Relaxed structures from a DFT study of a Si dangling bond (backed by one Ge, one O and one Si) near the interface of HfO2/SiO2 on Si0.5Ge0.5(001) strained to Si

They can include metastable forms and reference structures, such as a clean host or a free molecule. Learned potentials proposed many of the starting structures, and made any amorphous part.

A periodic cell (Ge80H7Hf66O260Si164, charge +1), relaxed in HSE06:
577
Lattice="10.8885 10.8885 0 -10.8885 10.8885 0 1.0953 -0.3708 38.3968" pbc="T T T"
O -8.041 13.614 0.028
O 2.848 13.616 0.031
O -2.571 8.106 0.079
Si -1.428 9.255 0.148
O -2.571 18.994 0.08
Si -1.428 20.143 0.149
Si 1.967 7.044 0.242
Si -6.859 9.43 0.237
Si 4.03 9.43 0.239
Si -6.861 14.73 0.17
Si 4.028 14.731 0.172
Si 1.967 17.932 0.242
Si 1.596 1.719 0.275
Si 1.596 12.609 0.278
Si -3.676 6.954 0.353
Si -3.415 12.68 0.441
Si 7.474 12.68 0.442
Si -3.675 17.842 0.354
Si -1.783 3.602 0.452
Si -1.783 14.49 0.454
Si 0.202 8.094 1.445
Si 0.203 18.982 1.447
Ge -5.29 8.215 1.533
Ge 5.599 8.214 1.535
Si -8.06 10.969 1.509
Si 2.829 10.969 1.509
Si 3.013 5.47 1.578
Si -2.422 10.913 1.576
Si 8.466 10.913 1.577
Si -5.25 13.625 1.556
Si 5.64 13.625 1.557
Si 3.013 16.36 1.58
Ge 0.065 2.784 1.675
Si -2.584 5.396 1.693
Ge 0.065 13.674 1.679
Si -2.584 16.284 1.695
Si -1.129 6.778 2.936
Ge -9.355 9.505 2.89
Ge 1.532 9.504 2.889
Si -6.642 12.258 2.916
Si 4.247 12.258 2.917
Si -1.129 17.666 2.939
Ge 1.54 4.183 2.981
Ge -6.584 6.832 3.025
Ge 4.304 6.83 3.024
Ge -3.883 9.588 2.951
Ge 7.006 9.587 2.952
Ge 1.54 15.075 2.985
Ge -1.147 1.308 3.108
Ge -3.971 4.081 3.072
Ge -1.149 12.196 3.108
Ge -3.973 14.968 3.072
Si -2.509 8.153 4.299
Si -5.314 10.904 4.349
Si 5.575 10.903 4.35
Si -7.981 13.62 4.31
Si 2.907 13.62 4.311
Si -2.509 19.042 4.301
Si -2.539 2.725 4.421
Si 0.158 5.478 4.411
Si -7.975 8.216 4.364
Si 2.912 8.213 4.361
Si -2.542 13.612 4.421
Si 0.158 16.371 4.417
Ge -5.269 5.479 4.495
Ge 5.618 5.478 4.496
Ge -10.64 10.828 4.451
Ge 0.248 10.827 4.451
Ge 1.603 1.395 5.808
Si -1.178 4.089 5.79
Ge 4.178 4.085 5.802
Ge 1.562 6.831 5.76
Ge -3.834 6.862 5.827
Ge 7.054 6.859 5.827
Si -6.626 9.547 5.777
Ge -1.222 9.495 5.79
Si 4.262 9.543 5.774
Ge 9.669 9.496 5.791
Ge -3.919 12.232 5.766
Ge 6.973 12.233 5.764
Ge 1.601 12.283 5.807
Si -1.181 14.976 5.789
Ge 4.179 14.976 5.801
Ge 1.563 17.727 5.766
Si 0.157 2.725 7.185
Si -2.504 5.437 7.202
Si 2.891 5.494 7.203
Si -5.284 8.193 7.19
Ge 0.179 8.155 7.213
Si 5.605 8.191 7.188
Si -7.943 10.9 7.201
Si -2.543 10.901 7.179
Si 2.944 10.896 7.196
Si 8.347 10.902 7.178
Ge -5.281 13.621 7.187
Si 0.154 13.613 7.183
Ge 5.609 13.619 7.183
Si -2.504 16.323 7.202
Si 2.891 16.381 7.203
Ge 0.179 19.053 7.222
Si -1.2 1.362 8.567
Ge -3.9 4.103 8.607
Ge 1.543 4.101 8.572
Si -6.622 6.815 8.58
Ge -1.203 6.803 8.646
Si 4.267 6.811 8.58
Ge -3.879 9.533 8.586
Ge 7.012 9.53 8.581
Ge -9.327 9.564 8.62
Ge 1.558 9.552 8.607
Si -1.204 12.249 8.566
Ge -6.631 12.27 8.639
Ge 4.256 12.268 8.628
Ge -3.9 14.99 8.611
Ge 1.537 14.992 8.567
Ge -1.198 17.686 8.642
Si 2.937 2.815 10.003
Si 5.59 5.457 9.995
Si -7.949 8.166 9.982
Si -2.539 8.195 10.037
Si 2.948 8.173 9.977
Si 8.349 8.188 10.026
Ge -5.216 10.913 10.039
Si 0.106 10.876 9.961
Ge 5.667 10.908 10.027
Si 10.992 10.888 9.98
Si -2.549 13.581 9.983
Si 8.334 13.574 9.978
Si 2.926 13.693 9.985
Si 5.585 16.338 9.992
Ge 0.185 5.435 10.055
Ge 0.183 16.32 10.058
Ge 1.536 12.258 11.235
Ge 1.548 1.385 11.262
Ge -1.274 4.072 11.41
Ge -3.932 6.814 11.389
Ge 6.97 6.805 11.388
Ge 1.585 6.851 11.421
Ge -6.594 9.513 11.406
Ge 4.297 9.517 11.411
Si 9.679 9.531 11.429
Si -1.216 9.551 11.438
Ge -1.27 14.958 11.415
Si 4.273 15.007 11.43
Ge 1.581 17.736 11.429
Si 4.295 4.119 11.45
Ge -3.86 12.274 11.51
Ge 7.022 12.268 11.499
Si 2.914 10.975 12.64
Ge 0.122 2.641 12.742
Si -7.973 10.962 12.654
Ge 0.155 13.526 12.705
Si -2.624 5.439 12.826
Si 2.997 5.549 12.823
Si 0.176 8.208 12.786
Si 5.582 13.628 12.848
Si -2.599 16.354 12.824
Si 2.963 16.394 12.824
Si 0.151 19.071 12.8
Ge -5.23 8.171 12.915
Ge 5.675 8.176 12.905
Si -2.548 10.838 12.928
Si 8.322 10.804 12.894
Si -5.271 13.643 12.886
Ge 1.648 4.06 14.049
Ge -9.284 9.593 14.039
Ge 1.61 9.615 14.042
Ge 1.543 14.962 14.019
Si -1.252 6.899 14.142
Si -6.637 12.183 14.144
Si 4.226 12.206 14.147
Si -1.207 17.707 14.162
Ge 9.726 12.115 14.255
Ge -1.141 12.177 14.262
Ge -3.932 15.013 14.322
Ge 6.892 14.994 14.306
Ge 4.22 6.902 14.39
Ge 4.192 17.772 14.377
Ge -3.868 9.521 14.476
Ge 7.03 9.511 14.481
Si -0.202 5.052 15.004
Si -0.004 16.11 15.347
Si 2.664 2.445 15.412
Si 2.633 13.404 15.38
Si 0.54 0.164 15.531
Si -2.312 2.87 15.45
Si -7.634 8.788 15.534
Si 3.268 8.81 15.525
Si -5.839 10.435 15.522
Si 5.059 10.457 15.5
Si 0.546 11.088 15.525
Si -2.195 13.865 15.5
Si -5.071 5.776 15.669
Si 5.847 5.776 15.67
O -1.168 4.044 15.809
Si -2.667 7.842 15.805
Si 8.264 7.823 15.782
O 1.538 1.394 15.925
O 1.562 12.296 15.919
O -1.087 14.999 15.938
O -3.83 6.75 16.09
O 7.061 6.774 16.095
H 0.744 16.758 16.443
O 3.129 3.252 16.732
O 3.092 14.188 16.724
O -2.726 13.101 16.835
O 8.12 13.05 16.833
O 0.335 10.28 16.931
H -5.591 10.923 16.908
H 5.302 10.934 16.891
O 0.327 21.146 16.94
O 2.514 8.698 17.001
O 2.503 19.567 17.01
O 5.122 5.422 17.077
O 5.109 16.323 17.084
O -1.932 8.065 17.252
O -1.925 18.951 17.251
Si 1.321 9.388 17.881
Si 1.307 20.247 17.893
O -0.724 5.913 18.192
O -4.389 14.46 18.235
O 6.482 14.455 18.208
Si 2.627 3.352 18.274
O 1.107 3.968 18.331
Si -3.014 13.615 18.342
Si 7.862 13.624 18.328
Si 2.606 14.258 18.27
O -0.829 16.792 18.326
O 1.088 14.866 18.374
Si 5.33 4.655 18.475
Si -1.034 7.482 18.49
O 0.381 8.251 18.532
Si 5.316 15.54 18.473
Si -1.07 18.379 18.521
O 0.369 19.116 18.553
O -1.64 3.509 18.71
O -1.636 14.354 18.806
Si -0.341 4.494 18.912
O -8.197 12.767 18.896
O 2.686 12.779 18.885
O 3.842 4.194 18.957
O 2.003 10.26 19.05
O 3.833 15.086 18.96
Si -0.359 15.372 18.973
O -8.893 10.245 19.051
O -3.429 12.4 19.293
O 7.486 12.436 19.322
O -4.934 5.566 19.639
O 5.947 5.582 19.642
O -1.81 7.678 19.922
Si -8.795 11.641 19.873
Si 2.097 11.657 19.87
O -1.852 18.641 19.942
O 0.592 1.269 20.224
O 0.596 12.164 20.233
O -4.197 10.076 20.296
O 6.688 10.097 20.299
O -0.166 4.733 20.482
O -0.136 15.605 20.54
Si -3.335 11.438 20.576
Si 7.558 11.449 20.589
O -1.737 11.162 20.742
O 9.153 11.155 20.756
Si -4.478 5.187 21.15
O -7.924 11.485 21.21
O 2.971 11.497 21.207
Si -4.478 16.087 21.15
Si -0.478 1.034 21.386
O -3.032 4.534 21.401
Si -0.484 11.927 21.384
O -3.036 15.43 21.404
Si -1.641 7.973 21.52
Si -1.662 18.883 21.542
Hf -4.858 8.804 21.634
Hf 6.027 8.815 21.63
O -4.48 6.662 21.837
O 6.41 6.674 21.84
O 5.31 15.048 21.78
O -5.577 15.056 21.779
O -0.476 8.937 21.881
O -0.488 19.832 21.915
O 3.286 5.769 21.998
O -3.783 12.092 21.971
O 7.109 12.101 21.982
O 3.286 16.657 21.999
Hf -1.133 4.473 22.135
O -0.829 2.425 22.216
O -6.705 8.238 22.19
O 4.184 8.241 22.199
O -0.836 13.31 22.226
Hf -1.147 15.36 22.157
O -2.984 8.554 22.33
O -1.527 6.573 22.385
O 7.887 8.576 22.359
O -1.548 17.471 22.386
O 2.885 3.159 22.51
Si 3.919 4.381 22.534
O 1.591 7.708 22.472
O 2.882 14.049 22.516
Si 3.918 15.269 22.537
O 1.591 18.6 22.476
O 0.16 0.28 22.668
Si 3.053 7.2 22.697
O 0.144 11.162 22.667
Si 3.053 18.089 22.696
O -5.439 10.265 22.91
O 5.439 10.273 22.911
Hf -7.718 11.935 23.128
Hf 3.172 11.936 23.127
Hf 0.723 9.238 23.439
O 0.423 4.81 23.459
O 0.417 15.705 23.476
Hf 0.728 20.127 23.451
Hf -3.271 6.644 23.648
O -8.267 9.965 23.61
O 2.613 9.966 23.606
Hf -3.278 17.541 23.659
Hf -4.278 11.747 23.864
Hf 6.609 11.745 23.87
O -5.961 12.841 23.909
O 4.927 12.844 23.914
O 1.606 1.827 24.045
O 1.602 12.713 24.041
O 3.869 4.617 24.184
O -4.383 5.025 24.151
O 3.869 15.507 24.186
O -4.387 15.916 24.153
Hf -0.427 1.55 24.286
O -1.999 4.871 24.256
Hf -0.43 12.436 24.285
O -2.458 12.886 24.332
O 8.435 12.881 24.334
O -2.004 15.767 24.27
O 3.383 7.226 24.368
O -4.97 7.626 24.361
O 5.911 7.626 24.374
O 3.388 18.117 24.367
Hf 1.872 3.838 24.503
Hf -6.414 9.205 24.457
Hf 4.47 9.205 24.457
Hf 1.869 14.726 24.505
O 0.602 7.836 24.975
O 0.605 18.724 24.983
Hf -0.433 6.038 25.051
O -2.126 7.449 25.103
O -0.222 10.616 25.063
O 10.669 10.619 25.064
Hf -0.433 16.929 25.062
O -2.125 18.342 25.113
O -4.643 10.167 25.228
O 6.244 10.165 25.23
Hf 5.073 5.933 25.32
Hf -3.362 14.51 25.345
Hf 7.532 14.508 25.341
Hf 5.077 16.823 25.316
O -7.151 11.235 25.386
O 3.737 11.234 25.384
O 0.144 3.079 25.584
O 0.144 13.964 25.587
O 1.407 5.494 25.773
O 1.408 16.382 25.782
O -4.283 12.577 25.863
O 6.608 12.576 25.864
Hf -6.318 13.09 26.044
Hf 4.571 13.092 26.044
O 2.743 3.013 26.216
O 2.742 13.899 26.216
Hf 2.182 7.327 26.334
O -5.275 14.91 26.257
O 5.618 14.91 26.254
Hf 2.187 18.214 26.337
O -7.148 8.786 26.353
O 3.735 8.785 26.351
O -4.158 6.278 26.652
O 6.73 6.276 26.656
O 3.781 6.04 26.833
O -2.252 9.774 26.848
O 3.788 16.928 26.833
O -1.069 6.004 26.926
O 8.637 9.776 26.851
O -1.07 16.892 26.936
Hf -2.555 7.588 27.107
Hf 8.332 7.59 27.114
Hf -0.334 10.434 27.116
Hf 10.556 10.434 27.118
Hf -4.036 10.649 27.091
Hf 6.852 10.649 27.092
O 1.486 0.781 27.182
O -2.87 3.763 27.235
O 1.308 9.127 27.196
Hf -7.842 10.479 27.238
Hf 3.046 10.479 27.236
O 1.485 11.668 27.182
O -2.873 14.651 27.239
O 1.31 20.015 27.198
O -0.929 1.464 27.367
O -0.931 12.352 27.368
Hf 0.966 2.718 27.487
Hf 0.965 13.606 27.488
O -6.167 11.787 27.673
O 4.723 11.786 27.672
O -4.35 8.824 27.89
O 6.538 8.823 27.891
Hf -4.346 4.924 28.221
Hf -4.347 15.814 28.226
O -0.883 7.94 28.344
O -0.883 18.829 28.349
O 1.965 6.905 28.389
O 1.973 17.796 28.392
O -0.471 3.921 28.527
O -3.597 12.034 28.514
O 7.292 12.034 28.514
O -0.472 14.808 28.53
O 2.274 3.79 28.643
O 2.274 14.678 28.643
Hf -1.986 13.392 28.708
Hf 8.904 13.393 28.707
Hf 3.405 5.476 28.816
O -5.948 14.568 28.788
O 4.942 14.566 28.784
Hf 3.408 16.363 28.816
O -2.831 6.181 28.867
O -2.834 17.07 28.873
Hf -0.899 5.865 29.071
Hf -0.902 16.751 29.077
O -5.639 6.397 29.171
O 5.246 6.399 29.171
O -8.089 9.724 29.198
O 2.799 9.723 29.196
O -0.237 10.333 29.196
O 10.654 10.334 29.196
Hf 0.861 8.517 29.302
Hf 0.862 19.404 29.304
Hf -5.261 12.777 29.533
Hf 5.628 12.776 29.532
O 0.953 1.874 29.682
Hf -5.086 8.334 29.718
Hf 5.801 8.335 29.72
O 0.953 12.761 29.683
O -3.56 14.36 29.737
O 7.329 14.361 29.735
O -5.452 10.485 29.972
O 5.435 10.485 29.972
O -7.125 12.401 30.225
O 3.763 12.4 30.224
O 0.205 6.943 30.438
O 0.209 17.829 30.439
Hf 2.388 2.975 30.526
Hf 2.388 13.863 30.527
O -1.589 12.764 30.595
O 9.299 12.765 30.594
O 2.926 5.111 30.699
O -3.477 8.214 30.704
O 7.41 8.216 30.705
O 2.93 15.998 30.699
Hf -7.246 10.37 30.846
Hf 3.64 10.37 30.845
Hf 0.035 11.378 30.909
Hf 10.924 11.379 30.909
O -1.315 4.651 31.081
O -1.316 15.54 31.083
O -6.444 8.484 31.219
O 4.443 8.485 31.22
O 0.934 9.362 31.21
O 0.932 20.25 31.211
O -5.003 13.389 31.573
O 5.885 13.39 31.572
Hf -2.928 14.132 31.727
Hf 7.961 14.133 31.725
O 1.978 0.85 31.925
O 1.978 11.74 31.926
O 1.098 3.691 31.985
O 1.098 14.581 31.984
Si -0.271 4.496 32.292
Si -3.141 8.41 32.269
Si 7.747 8.41 32.27
Si -0.271 15.385 32.294
O 3.543 3.393 32.385
O -3.779 4.924 32.42
O 3.542 14.28 32.386
O -3.78 15.812 32.421
O -1.683 7.848 32.528
Hf 0.305 7.868 32.469
O -1.683 18.736 32.528
Hf 0.305 18.756 32.47
O 2.432 7.218 32.587
O -3.389 9.954 32.647
O 7.499 9.954 32.648
O -0.977 10.987 32.602
O 9.912 10.989 32.602
O 2.432 18.107 32.586
Hf 2.549 5.192 32.78
Si -6.029 13.492 32.841
Si 4.86 13.492 32.841
Hf 2.55 16.08 32.78
O 0.386 5.813 32.938
O 0.386 16.702 32.941
O -7.638 9.845 33.02
O 3.249 9.845 33.02
O -3.041 12.597 32.96
O 7.846 12.598 32.958
O -4.346 7.593 33.086
O 6.542 7.593 33.087
O -6.607 12.014 33.208
O 4.282 12.014 33.209
O 4.767 5.957 33.272
Hf -6.796 7.957 33.285
Hf 4.092 7.958 33.285
Si -2.444 11.138 33.251
Si 8.444 11.139 33.25
Si -8.113 11.365 33.313
Si 2.776 11.366 33.314
O 4.767 16.845 33.271
O -1.073 3.579 33.4
Si -4.475 5.944 33.424
Si 6.414 5.944 33.425
O -1.072 14.467 33.401
O -5.436 14.203 34.183
O 5.452 14.203 34.183
O 0.326 8.71 34.267
O 0.325 19.599 34.268
O 1.95 0.779 34.629
O 1.951 11.668 34.63
O 2.473 5.211 34.741
O 2.474 16.099 34.741
O -3.67 5.846 34.84
O -3.67 16.735 34.841
O -2.593 10.955 34.873
O 8.295 10.957 34.873
Si -0.869 3.426 35.059
O 3.455 7.622 35.143
Si -0.868 14.314 35.06
O 3.456 18.51 35.143
O 0.651 2.871 35.42
O 0.651 13.759 35.421
O -1.22 4.904 35.593
O -1.594 7.454 35.589
O -2.063 13.388 35.589
O 8.825 13.39 35.589
O -1.22 15.791 35.594
O -1.594 18.342 35.59
O 3.512 2.523 35.668
Si -0.101 8.131 35.7
O 3.512 13.412 35.669
Si -5.753 13.674 35.706
Si 5.136 13.675 35.707
Si -0.101 19.019 35.7
Si 1.985 1.938 35.768
Si -2.367 6.048 35.796
Si 2.48 6.46 35.76
O -4.663 12.454 35.831
O 6.226 12.455 35.832
Si 1.985 12.827 35.77
Si -2.366 16.936 35.797
Si 2.481 17.348 35.76
Si -3.052 12.129 35.879
Si 7.836 12.13 35.879
O 0.976 6.985 36.06
O 0.977 17.873 36.059
O -0.051 9.2 36.955
O -5.426 14.66 36.968
O 5.463 14.66 36.969
O -0.051 20.088 36.956
O 1.903 1.223 37.221
O 2.899 5.888 37.226
O 1.903 12.113 37.223
O 2.899 16.777 37.226
O -2.975 5.954 37.298
O -2.975 16.842 37.3
H -5.169 9.613 37.39
H 5.723 9.611 37.392
O -2.74 11.673 37.387
O 8.149 11.673 37.387
H -0.222 3.657 37.517
H -0.221 14.547 37.52
O -6.886 7.943 38.231
O 4.003 7.942 38.232
